Relaxed structures from a DFT study of Bi at the Σ11 (113)[1-10] symmetric tilt grain boundary in fcc Cu

They can include metastable forms and reference structures, such as a clean host or a free molecule. Learned potentials proposed many of the starting structures, and made any amorphous part.

A periodic cell (BiCu175), relaxed in r2SCAN with the first 24 atoms held:
176
Lattice="5.0567 -8.3857 0 5.0567 8.3857 0 0 0 24.0057" pbc="T T T"
Cu 5.689 -6.271 0
Cu 1.896 -2.078 0
Cu 4.424 -2.078 0
Cu 6.953 -2.078 0
Cu 3.16 2.115 0
Cu 5.689 2.115 0
Cu 8.217 2.115 0
Cu 4.424 6.308 0
Cu 3.16 -3.997 1.195
Cu 5.689 -3.997 1.195
Cu 1.896 0.196 1.195
Cu 4.425 0.196 1.195
Cu 6.953 0.196 1.195
Cu 9.481 0.196 1.195
Cu 3.16 4.389 1.195
Cu 5.689 4.389 1.195
Cu 3.16 -3.997 22.811
Cu 5.689 -3.997 22.811
Cu 1.896 0.196 22.811
Cu 4.425 0.196 22.811
Cu 6.953 0.196 22.811
Cu 9.481 0.196 22.811
Cu 3.16 4.389 22.811
Cu 5.689 4.389 22.811
Cu 4.427 -5.911 2.197
Cu 3.164 -1.72 2.193
Cu 5.692 -1.72 2.193
Cu 8.219 -1.72 2.193
Cu 1.896 2.474 2.197
Cu 4.425 2.473 2.192
Cu 6.955 2.473 2.191
Cu 5.691 6.666 2.194
Cu 4.43 -3.617 3.318
Cu 6.955 -3.617 3.319
Cu 0.636 0.574 3.314
Cu 3.166 0.574 3.312
Cu 5.693 0.574 3.309
Cu 8.22 0.574 3.312
Cu 4.425 4.767 3.315
Cu 6.959 4.767 3.313
Cu 5.695 2.859 4.347
Cu 5.695 -5.524 4.363
Cu 1.907 -1.335 4.351
Cu 4.435 -1.334 4.354
Cu 6.957 -1.334 4.356
Cu 3.166 2.86 4.356
Cu 8.224 2.86 4.356
Cu 4.429 7.051 4.353
Cu 1.907 0.961 5.441
Cu 4.438 0.961 5.439
Cu 6.957 0.961 5.441
Cu 9.488 0.962 5.443
Cu 5.698 5.155 5.441
Cu 3.173 -3.231 5.451
Cu 5.698 -3.228 5.463
Cu 3.166 5.155 5.453
Cu 4.436 -5.133 6.513
Cu 6.966 -5.132 6.512
Cu 0.645 -0.946 6.49
Cu 3.178 -0.944 6.497
Cu 5.701 -0.941 6.51
Cu 8.224 -0.944 6.5
Cu 4.441 3.252 6.494
Cu 6.962 3.252 6.495
Cu 5.702 -7.039 7.573
Cu 1.91 -2.844 7.586
Cu 4.438 -2.834 7.613
Cu 6.97 -2.833 7.615
Cu 3.191 1.348 7.569
Cu 5.702 1.353 7.593
Cu 8.213 1.35 7.572
Cu 4.441 5.543 7.587
Cu 3.161 -4.741 8.643
Cu 1.917 -0.571 8.625
Cu 9.492 -0.568 8.626
Cu 3.193 3.644 8.64
Cu 5.705 3.627 8.637
Cu 5.706 -4.74 8.659
Cu 4.443 -0.551 8.654
Cu 6.966 -0.548 8.655
Cu 4.386 -6.672 9.668
Cu 1.966 1.711 9.665
Cu 5.708 5.877 9.744
Cu 3.158 -2.441 9.769
Cu 5.706 -2.438 9.784
Cu 8.257 -2.438 9.771
Cu 4.452 1.73 9.763
Cu 6.955 1.733 9.766
Cu 0.646 -0.335 10.743
Cu 4.381 -4.301 10.771
Cu 7.036 -4.303 10.768
Cu 3.187 -0.196 10.794
Cu 5.704 -0.172 10.804
Cu 8.22 -0.188 10.797
Cu 4.463 4.001 10.794
Cu 6.953 4.003 10.795
Bi 5.707 -6.372 12.005
Cu 1.931 -2.144 12.005
Cu 4.451 -2.08 12.004
Cu 6.972 -2.081 12.002
Cu 3.313 2.094 12.003
Cu 5.711 2.082 12.004
Cu 8.107 2.1 12.004
Cu 4.436 6.241 12.004
Cu 4.38 -4.3 13.237
Cu 7.038 -4.303 13.235
Cu 3.199 -0.193 13.211
Cu 5.717 -0.172 13.202
Cu 8.233 -0.19 13.212
Cu 4.463 4.001 13.212
Cu 6.952 4.004 13.214
Cu 0.659 -0.335 13.265
Cu 3.16 -2.44 14.238
Cu 5.71 -2.438 14.222
Cu 8.26 -2.439 14.237
Cu 4.459 1.731 14.242
Cu 6.962 1.733 14.243
Cu 4.392 -6.673 14.343
Cu 1.973 1.712 14.34
Cu 5.709 5.877 14.264
Cu 5.709 -4.739 15.347
Cu 3.163 -4.741 15.367
Cu 1.923 -0.569 15.381
Cu 9.498 -0.568 15.383
Cu 4.449 -0.549 15.352
Cu 6.973 -0.548 15.352
Cu 3.196 3.645 15.364
Cu 5.707 3.627 15.37
Cu 5.708 -7.039 16.433
Cu 1.912 -2.843 16.42
Cu 4.44 -2.834 16.392
Cu 6.972 -2.833 16.392
Cu 8.217 1.35 16.437
Cu 3.197 1.351 16.436
Cu 5.706 1.353 16.414
Cu 4.443 5.544 16.421
Cu 4.439 -5.132 17.493
Cu 6.97 -5.131 17.494
Cu 0.647 -0.946 17.518
Cu 3.181 -0.944 17.508
Cu 5.704 -0.941 17.497
Cu 8.226 -0.944 17.509
Cu 4.443 3.252 17.513
Cu 6.964 3.252 17.513
Cu 5.7 -3.228 18.542
Cu 3.176 -3.231 18.553
Cu 1.911 0.962 18.565
Cu 4.441 0.961 18.566
Cu 6.96 0.961 18.566
Cu 9.491 0.961 18.564
Cu 3.169 5.155 18.554
Cu 5.701 5.155 18.565
Cu 5.698 -5.524 19.643
Cu 1.908 -1.335 19.655
Cu 4.435 -1.335 19.653
Cu 6.958 -1.335 19.653
Cu 3.168 2.86 19.65
Cu 5.698 2.859 19.659
Cu 8.227 2.86 19.65
Cu 4.429 7.05 19.655
Cu 4.432 -3.618 20.688
Cu 6.955 -3.618 20.688
Cu 0.636 0.574 20.691
Cu 3.166 0.575 20.694
Cu 5.694 0.574 20.697
Cu 8.221 0.575 20.693
Cu 4.427 4.767 20.692
Cu 6.96 4.767 20.692
Cu 4.428 -5.911 21.809
Cu 3.163 -1.72 21.813
Cu 5.69 -1.721 21.814
Cu 8.217 -1.72 21.813
Cu 1.897 2.474 21.809
Cu 4.426 2.474 21.813
Cu 6.957 2.474 21.813
Cu 5.689 6.665 21.811

A periodic cell (BiCu175), relaxed in r2SCAN with the first 24 atoms held:
176
Lattice="5.0567 -8.3857 0 5.0567 8.3857 0 0 0 24.0057" pbc="T T T"
Cu 5.689 -6.271 0
Cu 1.896 -2.078 0
Cu 4.424 -2.078 0
Cu 6.953 -2.078 0
Cu 3.16 2.115 0
Cu 5.689 2.115 0
Cu 8.217 2.115 0
Cu 4.424 6.308 0
Cu 3.16 -3.997 1.195
Cu 5.689 -3.997 1.195
Cu 1.896 0.196 1.195
Cu 4.425 0.196 1.195
Cu 6.953 0.196 1.195
Cu 9.481 0.196 1.195
Cu 3.16 4.389 1.195
Cu 5.689 4.389 1.195
Cu 3.16 -3.997 22.811
Cu 5.689 -3.997 22.811
Cu 1.896 0.196 22.811
Cu 4.425 0.196 22.811
Cu 6.953 0.196 22.811
Cu 9.481 0.196 22.811
Cu 3.16 4.389 22.811
Cu 5.689 4.389 22.811
Cu 4.427 -5.91 2.19
Cu 3.164 -1.717 2.192
Cu 5.692 -1.716 2.196
Cu 8.218 -1.716 2.197
Cu 1.899 2.476 2.194
Cu 4.427 2.475 2.19
Cu 6.956 2.475 2.188
Cu 5.689 6.669 2.194
Cu 4.431 -3.611 3.314
Cu 6.957 -3.608 3.32
Cu 0.634 0.581 3.313
Cu 3.168 0.581 3.311
Cu 5.697 0.581 3.314
Cu 8.219 0.581 3.315
Cu 4.428 4.775 3.314
Cu 6.958 4.774 3.308
Cu 5.696 -5.516 4.349
Cu 1.905 -1.323 4.346
Cu 3.169 2.87 4.348
Cu 5.699 2.867 4.342
Cu 8.223 2.868 4.343
Cu 4.437 -1.323 4.355
Cu 6.961 -1.321 4.366
Cu 4.429 7.063 4.356
Cu 3.17 -3.215 5.438
Cu 1.907 0.975 5.436
Cu 4.439 0.975 5.443
Cu 9.488 0.975 5.446
Cu 5.701 5.171 5.437
Cu 5.699 -3.214 5.455
Cu 6.963 0.977 5.456
Cu 3.172 5.173 5.454
Cu 4.425 -5.12 6.481
Cu 6.966 -5.12 6.49
Cu 0.647 -0.924 6.492
Cu 3.173 -0.926 6.491
Cu 5.702 -0.92 6.516
Cu 8.232 -0.918 6.517
Cu 4.449 3.264 6.478
Cu 6.965 3.266 6.485
Cu 5.701 -7.021 7.58
Cu 1.911 -2.827 7.578
Cu 4.426 -2.812 7.589
Cu 6.969 -2.812 7.603
Cu 3.176 1.36 7.578
Cu 5.703 1.377 7.605
Cu 8.231 1.38 7.607
Cu 4.453 5.572 7.587
Cu 3.158 -4.734 8.632
Cu 5.651 -4.747 8.585
Cu 1.914 -0.571 8.632
Cu 4.422 -0.516 8.646
Cu 9.517 -0.514 8.647
Cu 3.229 3.634 8.581
Cu 5.722 3.649 8.627
Cu 6.969 -0.513 8.665
Cu 5.635 -2.352 9.742
Cu 8.305 -2.354 9.739
Cu 1.911 1.628 9.728
Cu 4.44 -6.643 9.79
Cu 3.156 -2.451 9.764
Cu 4.441 1.735 9.785
Cu 6.968 1.758 9.788
Cu 5.728 5.932 9.763
Cu 4.299 -4.374 10.805
Cu 0.65 -0.224 10.808
Cu 3.176 -0.223 10.809
Cu 5.696 -0.143 10.817
Cu 8.241 -0.143 10.816
Cu 4.586 4.003 10.797
Cu 6.97 4.006 10.8
Bi 6.971 -4.352 10.908
Cu 1.92 -2.144 12.005
Cu 4.437 -2.099 12.019
Cu 5.726 2.085 12.025
Cu 8.223 2.086 12.025
Cu 4.456 6.278 12.013
Cu 5.651 -6.447 12.076
Cu 6.974 -1.929 12.082
Cu 3.239 1.939 12.076
Cu 4.442 -4.404 13.231
Cu 0.67 -0.241 13.23
Cu 3.171 -0.239 13.231
Cu 5.686 -0.159 13.227
Cu 8.269 -0.161 13.226
Cu 4.447 3.981 13.224
Cu 6.973 3.992 13.205
Cu 6.972 -4.42 13.436
Cu 3.175 -2.491 14.233
Cu 5.691 -2.456 14.241
Cu 8.253 -2.457 14.238
Cu 6.976 1.726 14.238
Cu 5.71 5.894 14.23
Cu 4.452 -6.669 14.259
Cu 1.917 1.675 14.275
Cu 4.441 1.717 14.257
Cu 6.972 -0.566 15.346
Cu 3.169 -4.767 15.359
Cu 5.678 -4.78 15.415
Cu 1.915 -0.594 15.372
Cu 4.436 -0.573 15.363
Cu 9.507 -0.572 15.364
Cu 3.21 3.606 15.414
Cu 5.717 3.62 15.358
Cu 5.705 -7.06 16.428
Cu 1.911 -2.861 16.408
Cu 4.431 -2.853 16.407
Cu 6.969 -2.857 16.392
Cu 3.176 1.326 16.427
Cu 5.705 1.337 16.404
Cu 8.233 1.338 16.405
Cu 4.449 5.533 16.407
Cu 4.425 -5.153 17.517
Cu 6.967 -5.154 17.519
Cu 0.645 -0.96 17.509
Cu 3.173 -0.96 17.509
Cu 5.704 -0.958 17.492
Cu 8.229 -0.957 17.492
Cu 4.45 3.233 17.517
Cu 6.966 3.235 17.506
Cu 5.698 -3.242 18.547
Cu 3.171 5.145 18.548
Cu 3.169 -3.242 18.558
Cu 1.906 0.946 18.567
Cu 4.438 0.947 18.56
Cu 6.963 0.95 18.552
Cu 9.487 0.947 18.56
Cu 5.701 5.144 18.558
Cu 4.435 -1.344 19.649
Cu 6.96 -1.343 19.644
Cu 4.428 7.042 19.649
Cu 5.693 -5.537 19.654
Cu 1.903 -1.344 19.655
Cu 3.17 2.849 19.655
Cu 5.698 2.85 19.657
Cu 8.221 2.849 19.657
Cu 4.43 -3.624 20.689
Cu 6.957 -3.624 20.686
Cu 0.634 0.567 20.693
Cu 3.165 0.566 20.694
Cu 5.694 0.567 20.692
Cu 8.219 0.567 20.692
Cu 4.428 4.762 20.689
Cu 6.957 4.762 20.693
Cu 4.426 -5.915 21.813
Cu 3.163 -1.723 21.812
Cu 5.692 -1.723 21.81
Cu 8.217 -1.723 21.81
Cu 1.897 2.471 21.812
Cu 4.426 2.471 21.814
Cu 6.954 2.47 21.815
Cu 5.69 6.663 21.812

A periodic cell (BiCu175), relaxed in r2SCAN with the first 24 atoms held:
176
Lattice="5.0567 -8.3857 0 5.0567 8.3857 0 0 0 24.0057" pbc="T T T"
Cu 5.689 -6.271 0
Cu 1.896 -2.078 0
Cu 4.424 -2.078 0
Cu 6.953 -2.078 0
Cu 3.16 2.115 0
Cu 5.689 2.115 0
Cu 8.217 2.115 0
Cu 4.424 6.308 0
Cu 3.16 -3.997 1.195
Cu 5.689 -3.997 1.195
Cu 1.896 0.196 1.195
Cu 4.425 0.196 1.195
Cu 6.953 0.196 1.195
Cu 9.481 0.196 1.195
Cu 3.16 4.389 1.195
Cu 5.689 4.389 1.195
Cu 3.16 -3.997 22.811
Cu 5.689 -3.997 22.811
Cu 1.896 0.196 22.811
Cu 4.425 0.196 22.811
Cu 6.953 0.196 22.811
Cu 9.481 0.196 22.811
Cu 3.16 4.389 22.811
Cu 5.689 4.389 22.811
Cu 4.427 -5.91 2.193
Cu 3.165 -1.717 2.191
Cu 5.693 -1.717 2.193
Cu 8.217 -1.718 2.194
Cu 1.898 2.479 2.199
Cu 4.426 2.477 2.193
Cu 6.955 2.476 2.188
Cu 5.689 6.668 2.192
Cu 4.433 -3.611 3.315
Cu 6.957 -3.609 3.324
Cu 0.635 0.582 3.31
Cu 3.166 0.582 3.308
Cu 5.696 0.58 3.307
Cu 8.218 0.581 3.308
Cu 4.425 4.775 3.316
Cu 6.958 4.774 3.307
Cu 1.904 -1.325 4.342
Cu 4.436 -1.324 4.35
Cu 5.698 2.871 4.344
Cu 8.223 2.872 4.345
Cu 5.695 -5.514 4.36
Cu 6.96 -1.323 4.36
Cu 3.169 2.873 4.359
Cu 4.428 7.061 4.352
Cu 3.168 -3.218 5.437
Cu 1.905 0.973 5.431
Cu 4.446 0.972 5.425
Cu 6.961 0.977 5.441
Cu 9.476 0.975 5.428
Cu 5.7 5.169 5.438
Cu 5.697 -3.211 5.462
Cu 3.171 5.176 5.463
Cu 4.423 -5.111 6.499
Cu 6.965 -5.108 6.508
Cu 0.642 -0.934 6.49
Cu 3.172 -0.937 6.489
Cu 5.701 -0.919 6.51
Cu 8.227 -0.916 6.511
Cu 4.449 3.273 6.497
Cu 6.964 3.258 6.491
Cu 5.651 -7.033 7.524
Cu 3.219 1.348 7.521
Cu 1.91 -2.871 7.583
Cu 4.418 -2.808 7.598
Cu 6.965 -2.793 7.617
Cu 5.711 1.363 7.593
Cu 8.215 1.366 7.596
Cu 4.456 5.58 7.6
Cu 5.65 -4.649 8.632
Cu 1.908 -0.675 8.626
Cu 3.225 3.733 8.63
Cu 3.161 -4.754 8.658
Cu 4.446 -0.56 8.66
Cu 9.484 -0.552 8.663
Cu 6.964 -0.533 8.673
Cu 5.714 3.629 8.657
Cu 4.313 -6.664 9.806
Cu 3.171 -2.518 9.79
Cu 5.687 -2.427 9.804
Cu 8.243 -2.427 9.804
Cu 4.559 1.716 9.803
Cu 6.965 1.724 9.8
Cu 5.704 5.868 9.79
Bi 1.907 1.723 9.867
Cu 4.426 -4.391 10.838
Cu 5.727 -0.199 10.841
Cu 8.199 -0.197 10.84
Cu 4.447 3.988 10.832
Cu 6.965 3.967 10.825
Cu 6.965 -4.22 10.894
Cu 0.546 -0.335 10.867
Cu 3.266 -0.339 10.865
Cu 1.915 -2.156 12.03
Cu 4.464 -2.157 12.049
Cu 5.726 2.067 12.045
Cu 8.222 2.07 12.048
Cu 4.424 6.225 12.048
Cu 6.972 -2.069 12.063
Cu 5.644 -6.283 12.172
Cu 3.245 2.098 12.166
Cu 4.432 -4.385 13.245
Cu 0.662 -0.212 13.249
Cu 3.177 -0.212 13.248
Cu 5.702 -0.193 13.233
Cu 8.253 -0.193 13.232
Cu 4.462 3.997 13.241
Cu 6.975 3.988 13.229
Cu 6.976 -4.38 13.264
Cu 3.176 -2.478 14.246
Cu 6.973 1.717 14.249
Cu 5.713 5.908 14.246
Cu 4.431 -6.673 14.279
Cu 5.705 -2.471 14.253
Cu 8.242 -2.471 14.253
Cu 1.919 1.709 14.28
Cu 4.46 1.711 14.277
Cu 3.174 -4.764 15.371
Cu 5.704 -4.767 15.372
Cu 1.915 -0.577 15.378
Cu 4.444 -0.575 15.372
Cu 6.972 -0.57 15.359
Cu 9.499 -0.574 15.373
Cu 3.185 3.62 15.372
Cu 5.713 3.622 15.37
Cu 5.703 -7.051 16.424
Cu 1.911 -2.854 16.413
Cu 4.437 -2.856 16.41
Cu 6.969 -2.855 16.405
Cu 3.179 1.335 16.424
Cu 5.708 1.337 16.418
Cu 8.229 1.337 16.418
Cu 4.443 5.532 16.411
Cu 4.436 -5.149 17.507
Cu 6.967 -5.148 17.504
Cu 0.643 -0.956 17.51
Cu 3.175 -0.957 17.51
Cu 5.704 -0.956 17.505
Cu 8.227 -0.956 17.505
Cu 4.44 3.239 17.507
Cu 6.966 3.239 17.509
Cu 3.17 -3.241 18.558
Cu 5.698 -3.241 18.553
Cu 1.906 0.951 18.561
Cu 4.436 0.952 18.562
Cu 6.962 0.952 18.561
Cu 9.489 0.951 18.561
Cu 3.169 5.145 18.554
Cu 5.699 5.145 18.558
Cu 5.696 -5.534 19.651
Cu 1.902 -1.343 19.654
Cu 4.433 -1.342 19.654
Cu 6.959 -1.343 19.653
Cu 3.168 2.852 19.651
Cu 5.697 2.852 19.654
Cu 8.225 2.851 19.654
Cu 4.429 7.044 19.654
Cu 4.429 -3.623 20.691
Cu 6.957 -3.624 20.69
Cu 0.635 0.569 20.693
Cu 3.164 0.569 20.693
Cu 5.693 0.57 20.694
Cu 8.22 0.569 20.693
Cu 4.428 4.763 20.691
Cu 6.957 4.762 20.692
Cu 4.427 -5.914 21.812
Cu 3.161 -1.722 21.812
Cu 5.69 -1.722 21.813
Cu 8.217 -1.722 21.813
Cu 1.898 2.472 21.812
Cu 4.426 2.471 21.813
Cu 6.955 2.471 21.812
Cu 5.689 6.664 21.812

A periodic cell (BiCu175), relaxed in r2SCAN with the first 24 atoms held:
176
Lattice="5.0567 -8.3857 0 5.0567 8.3857 0 0 0 24.0057" pbc="T T T"
Cu 5.689 -6.271 0
Cu 1.896 -2.078 0
Cu 4.424 -2.078 0
Cu 6.953 -2.078 0
Cu 3.16 2.115 0
Cu 5.689 2.115 0
Cu 8.217 2.115 0
Cu 4.424 6.308 0
Cu 3.16 -3.997 1.195
Cu 5.689 -3.997 1.195
Cu 1.896 0.196 1.195
Cu 4.425 0.196 1.195
Cu 6.953 0.196 1.195
Cu 9.481 0.196 1.195
Cu 3.16 4.389 1.195
Cu 5.689 4.389 1.195
Cu 3.16 -3.997 22.811
Cu 5.689 -3.997 22.811
Cu 1.896 0.196 22.811
Cu 4.425 0.196 22.811
Cu 6.953 0.196 22.811
Cu 9.481 0.196 22.811
Cu 3.16 4.389 22.811
Cu 5.689 4.389 22.811
Cu 4.424 -5.91 2.185
Cu 3.164 -1.715 2.187
Cu 5.696 -1.715 2.195
Cu 8.22 -1.713 2.204
Cu 1.898 2.477 2.187
Cu 4.43 2.477 2.185
Cu 6.96 2.475 2.183
Cu 5.688 6.671 2.195
Cu 4.429 -3.604 3.306
Cu 6.958 -3.604 3.321
Cu 0.633 0.583 3.313
Cu 3.166 0.582 3.302
Cu 5.699 0.582 3.31
Cu 8.223 0.586 3.322
Cu 4.431 4.782 3.32
Cu 6.961 4.782 3.305
Cu 5.679 -5.514 4.325
Cu 1.908 -1.318 4.345
Cu 4.432 -1.319 4.344
Cu 3.169 2.869 4.33
Cu 5.714 2.87 4.322
Cu 8.225 2.876 4.345
Cu 6.962 -1.312 4.371
Cu 4.436 7.075 4.372
Cu 3.171 -3.219 5.437
Cu 5.683 -3.2 5.444
Cu 1.905 0.971 5.433
Cu 4.436 0.967 5.431
Cu 5.717 5.184 5.442
Cu 6.963 0.991 5.461
Cu 9.492 0.994 5.462
Cu 3.173 5.184 5.455
Cu 6.903 -5.137 6.415
Cu 4.497 3.244 6.411
Cu 4.421 -5.117 6.504
Cu 3.175 -0.964 6.496
Cu 0.665 -0.896 6.512
Cu 5.682 -0.898 6.511
Cu 8.23 -0.889 6.525
Cu 6.98 3.266 6.501
Cu 5.695 -7.025 7.632
Cu 1.927 -2.836 7.61
Cu 4.422 -2.833 7.609
Cu 6.906 -2.726 7.577
Cu 3.173 1.227 7.568
Cu 5.708 1.352 7.628
Cu 8.23 1.378 7.635
Cu 4.501 5.656 7.575
Cu 3.174 -4.755 8.682
Cu 5.581 -4.749 8.689
Cu 1.904 -0.593 8.69
Cu 4.445 -0.592 8.691
Cu 6.967 -0.528 8.699
Cu 9.493 -0.528 8.698
Bi 3.173 3.631 8.704
Cu 5.822 3.63 8.683
Cu 4.426 -6.666 9.839
Cu 3.176 -2.495 9.81
Cu 5.692 -2.472 9.824
Cu 6.979 1.719 9.839
Cu 5.716 5.906 9.82
Cu 8.234 -2.356 9.901
Cu 1.849 1.62 9.892
Cu 4.499 1.618 9.891
Cu 3.174 -0.249 10.842
Cu 4.406 -4.405 10.855
Cu 0.618 -0.244 10.856
Cu 5.728 -0.242 10.859
Cu 8.228 -0.157 10.876
Cu 6.995 3.979 10.851
Cu 6.867 -4.374 10.963
Cu 4.535 4.009 10.958
Cu 1.918 -2.144 12.037
Cu 4.449 -2.142 12.04
Cu 5.699 -6.339 12.067
Cu 6.976 -2.115 12.077
Cu 5.724 2.046 12.065
Cu 3.181 2.065 12.057
Cu 8.24 2.072 12.066
Cu 4.447 6.266 12.075
Cu 4.462 -4.403 13.241
Cu 0.663 -0.213 13.245
Cu 3.186 -0.216 13.231
Cu 5.71 -0.212 13.246
Cu 6.974 3.983 13.239
Cu 6.993 -4.406 13.297
Cu 8.244 -0.2 13.255
Cu 4.444 3.978 13.295
Cu 3.185 -2.487 14.24
Cu 4.452 -6.677 14.257
Cu 5.709 -2.484 14.255
Cu 8.243 -2.477 14.268
Cu 1.923 1.7 14.259
Cu 4.446 1.701 14.258
Cu 6.974 1.709 14.256
Cu 5.719 5.902 14.254
Cu 3.183 -4.773 15.365
Cu 5.706 -4.777 15.383
Cu 1.921 -0.582 15.368
Cu 4.442 -0.583 15.368
Cu 6.972 -0.58 15.372
Cu 9.507 -0.579 15.372
Cu 3.184 3.606 15.4
Cu 5.718 3.609 15.382
Cu 5.708 -7.057 16.416
Cu 1.919 -2.861 16.411
Cu 4.44 -2.862 16.41
Cu 6.969 -2.863 16.414
Cu 3.179 1.327 16.42
Cu 5.705 1.329 16.416
Cu 8.235 1.331 16.411
Cu 4.448 5.524 16.415
Cu 4.437 -5.155 17.509
Cu 6.965 -5.157 17.517
Cu 0.649 -0.962 17.507
Cu 3.176 -0.962 17.508
Cu 5.702 -0.963 17.506
Cu 8.233 -0.962 17.506
Cu 4.444 3.229 17.517
Cu 6.971 3.232 17.51
Cu 3.173 -3.245 18.558
Cu 5.699 -3.246 18.558
Cu 1.907 0.946 18.562
Cu 4.437 0.945 18.562
Cu 6.965 0.946 18.558
Cu 9.492 0.946 18.558
Cu 3.173 5.139 18.557
Cu 5.704 5.141 18.559
Cu 5.696 -5.539 19.656
Cu 1.905 -1.345 19.654
Cu 4.434 -1.346 19.654
Cu 6.962 -1.345 19.652
Cu 3.169 2.847 19.658
Cu 5.699 2.848 19.657
Cu 8.226 2.848 19.655
Cu 4.433 7.04 19.652
Cu 4.43 -3.626 20.692
Cu 6.958 -3.625 20.691
Cu 0.636 0.566 20.692
Cu 3.166 0.566 20.694
Cu 5.694 0.567 20.693
Cu 8.222 0.567 20.691
Cu 4.43 4.76 20.692
Cu 6.959 4.76 20.693
Cu 4.426 -5.916 21.814
Cu 3.163 -1.723 21.813
Cu 5.691 -1.723 21.813
Cu 8.219 -1.723 21.812
Cu 1.898 2.47 21.814
Cu 4.427 2.47 21.814
Cu 6.956 2.469 21.814
Cu 5.691 6.663 21.813
